Relaxed structures from a DFT study of Hf on Zr's site in free-standing monolayer 1T-ZrSe2

They can include metastable forms and reference structures, such as a clean host or a free molecule. Learned potentials proposed many of the starting structures, and made any amorphous part.

A slab (HfSe128Zr63), relaxed in r2SCAN+rVV10:
192
Lattice="30.3431 0 0 -15.1715 26.2779 0 0 0 19" pbc="T T F"
Se 1.88 1.083 7.937
Se 5.687 1.093 7.936
Se 9.48 1.094 7.937
Se 13.275 1.095 7.937
Se 17.068 1.095 7.937
Se 20.86 1.094 7.934
Se 24.656 1.093 7.928
Se 28.466 1.084 7.934
Se 0.002 4.38 7.931
Se 3.791 4.378 7.934
Se 7.585 4.38 7.937
Se 11.378 4.38 7.937
Se 15.171 4.38 7.937
Se 18.964 4.38 7.937
Se 22.756 4.381 7.931
Se 26.554 4.379 7.928
Se -1.895 7.666 7.936
Se 1.896 7.665 7.937
Se 5.689 7.665 7.938
Se 9.482 7.664 7.937
Se 13.275 7.664 7.937
Se 17.068 7.664 7.937
Se 20.861 7.664 7.937
Se 24.654 7.666 7.935
Se -3.793 10.949 7.937
Se 0 10.95 7.94
Se 3.793 10.949 7.937
Se 7.586 10.949 7.937
Se 11.379 10.949 7.937
Se 15.171 10.949 7.937
Se 18.964 10.949 7.937
Se 22.757 10.949 7.937
Se -5.689 14.234 7.937
Se -1.896 14.234 7.937
Se 1.896 14.234 7.937
Se 5.689 14.234 7.937
Se 9.482 14.234 7.937
Se 13.275 14.234 7.938
Se 17.068 14.234 7.937
Se 20.861 14.234 7.937
Se -7.585 17.52 7.939
Se -3.793 17.519 7.937
Se 0 17.519 7.937
Se 3.793 17.519 7.937
Se 7.586 17.518 7.938
Se 11.379 17.518 7.938
Se 15.171 17.518 7.938
Se 18.965 17.521 7.939
Se -9.481 20.804 7.943
Se -5.69 20.803 7.941
Se -1.896 20.803 7.937
Se 1.896 20.803 7.937
Se 5.689 20.803 7.939
Se 9.481 20.802 7.937
Se 13.276 20.806 7.934
Se 17.069 20.806 7.937
Se -11.377 24.087 7.937
Se -7.586 24.087 7.942
Se -3.794 24.087 7.939
Se 0 24.088 7.937
Se 3.793 24.088 7.937
Se 7.585 24.086 7.935
Se 11.379 24.087 7.93
Se 15.173 24.107 7.937
Zr 3.788 -0.001 9.499
Zr 7.585 0 9.504
Zr 11.379 0 9.502
Zr 15.172 0 9.503
Zr 18.964 0 9.503
Zr 22.759 0.001 9.495
Zr 26.555 0.001 9.491
Zr -1.894 3.278 9.493
Zr 1.891 3.28 9.496
Zr 5.685 3.282 9.498
Zr 9.481 3.285 9.501
Zr 13.275 3.285 9.503
Zr 17.068 3.285 9.503
Zr 20.86 3.285 9.499
Zr 24.654 3.285 9.489
Zr -3.791 6.567 9.496
Zr 0 6.567 9.5
Zr 3.792 6.567 9.5
Zr 7.585 6.569 9.503
Zr 11.379 6.569 9.503
Zr 15.172 6.569 9.503
Zr 18.964 6.569 9.503
Zr 22.757 6.57 9.499
Zr -5.689 9.854 9.503
Zr -1.897 9.854 9.504
Zr 1.897 9.853 9.504
Zr 5.689 9.854 9.503
Zr 9.482 9.854 9.503
Zr 13.275 9.854 9.503
Zr 17.068 9.854 9.503
Zr 20.861 9.854 9.503
Zr -7.586 13.139 9.503
Zr -3.793 13.139 9.503
Zr 0 13.139 9.503
Zr 3.793 13.139 9.503
Zr 7.586 13.139 9.503
Zr 11.379 13.139 9.503
Zr 15.172 13.139 9.503
Zr 18.964 13.139 9.503
Zr -9.482 16.423 9.503
Zr -5.689 16.424 9.503
Zr -1.896 16.424 9.503
Zr 1.896 16.424 9.503
Zr 5.689 16.424 9.503
Zr 9.482 16.423 9.503
Zr 13.275 16.424 9.503
Zr 17.068 16.425 9.502
Zr -11.378 19.709 9.505
Zr -7.586 19.709 9.507
Zr -3.793 19.708 9.504
Zr 0 19.708 9.503
Zr 3.793 19.708 9.503
Zr 7.587 19.709 9.504
Zr 11.38 19.709 9.499
Zr 15.171 19.711 9.499
Zr -13.278 22.995 9.499
Zr -9.485 22.995 9.506
Zr -5.69 22.993 9.507
Zr -1.896 22.993 9.503
Zr 1.896 22.993 9.503
Zr 5.689 22.993 9.504
Zr 9.483 22.995 9.498
Zr 13.275 22.998 9.496
Hf -15.17 26.275 9.493
Se -0.001 2.168 11.052
Se 3.79 2.19 11.062
Se 7.584 2.191 11.065
Se 11.38 2.19 11.066
Se 15.172 2.19 11.068
Se 18.964 2.19 11.068
Se 22.761 2.191 11.058
Se 26.551 2.189 11.055
Se -1.897 5.468 11.06
Se 1.894 5.468 11.063
Se 5.687 5.473 11.065
Se 9.482 5.474 11.067
Se 13.275 5.475 11.068
Se 17.068 5.475 11.068
Se 20.862 5.474 11.065
Se 24.655 5.471 11.059
Se -3.793 8.756 11.066
Se 0 8.755 11.067
Se 3.793 8.757 11.067
Se 7.586 8.759 11.068
Se 11.379 8.759 11.068
Se 15.171 8.759 11.068
Se 18.964 8.759 11.068
Se 22.757 8.759 11.068
Se -5.689 12.044 11.068
Se -1.896 12.044 11.068
Se 1.896 12.044 11.068
Se 5.689 12.044 11.068
Se 9.482 12.044 11.068
Se 13.275 12.044 11.068
Se 17.068 12.044 11.068
Se 20.861 12.044 11.068
Se -7.586 15.329 11.068
Se -3.793 15.329 11.068
Se 0 15.329 11.068
Se 3.793 15.329 11.068
Se 7.586 15.329 11.068
Se 11.379 15.329 11.068
Se 15.172 15.329 11.068
Se 18.964 15.328 11.067
Se -9.484 18.613 11.07
Se -5.689 18.613 11.07
Se -1.896 18.613 11.068
Se 1.896 18.613 11.068
Se 5.69 18.613 11.069
Se 9.484 18.615 11.067
Se 13.275 18.616 11.065
Se 17.066 18.614 11.066
Se -11.384 21.902 11.068
Se -7.587 21.899 11.072
Se -3.792 21.899 11.069
Se 0 21.898 11.068
Se 3.793 21.898 11.068
Se 7.589 21.9 11.066
Se 11.382 21.903 11.062
Se 15.17 21.901 11.062
Se -13.296 25.195 11.056
Se -9.488 25.186 11.068
Se -5.69 25.185 11.069
Se -1.896 25.183 11.068
Se 1.896 25.183 11.068
Se 5.692 25.185 11.065
Se 9.488 25.186 11.059
Se 13.293 25.195 11.052
